Relaxed structures: Si/Ge on Si0.59375Ge0.40625(110)

Each layer is strained to the substrate's lattice, and an alloy is one quasirandom cell.

Bulk Si, strained in its (110) plane (Si4), relaxed in r2SCAN+rVV10:
{"group": "Imma", "cell": {"a": 3.812, "b": 3.904, "c": 5.521}, "sites": [["Si", "4e", 0, 0.25, 0.1236]]}

Bulk Ge, strained in its (110) plane (Ge4), relaxed in r2SCAN+rVV10:
{"group": "Imma", "cell": {"a": 3.904, "b": 4.043, "c": 5.521}, "sites": [["Ge", "4e", 0, 0.25, 0.8775]]}

A superlattice of the two layers (Ge16Si16), relaxed in r2SCAN:
32
Lattice="3.9039 0 0 0 5.521 0 0 0 31.4189" pbc="T T T"
Si 1.952 4.163 0.983
Si 0 5.499 0.983
Si 0 1.392 2.868
Si 1.952 2.749 2.868
Si 1.952 4.149 4.768
Si 0 5.512 4.768
Si 0 1.388 6.673
Si 1.952 2.752 6.673
Si 1.952 4.149 8.577
Si 0 5.513 8.577
Si 0 1.389 10.481
Si 1.952 2.752 10.481
Si 1.952 4.153 12.382
Si 0 5.509 12.382
Si 0 1.403 14.265
Si 1.952 2.738 14.265
Ge 0 0.028 16.226
Ge 1.952 4.113 16.226
Ge 0 1.362 18.266
Ge 1.952 2.779 18.266
Ge 0 0.016 20.294
Ge 1.952 4.125 20.294
Ge 0 1.365 22.32
Ge 1.952 2.776 22.32
Ge 0 0.015 24.346
Ge 1.952 4.125 24.346
Ge 0 1.364 26.372
Ge 1.952 2.776 26.372
Ge 0 0.018 28.4
Ge 1.952 4.122 28.4
Ge 0 1.352 30.441
Ge 1.952 2.788 30.441
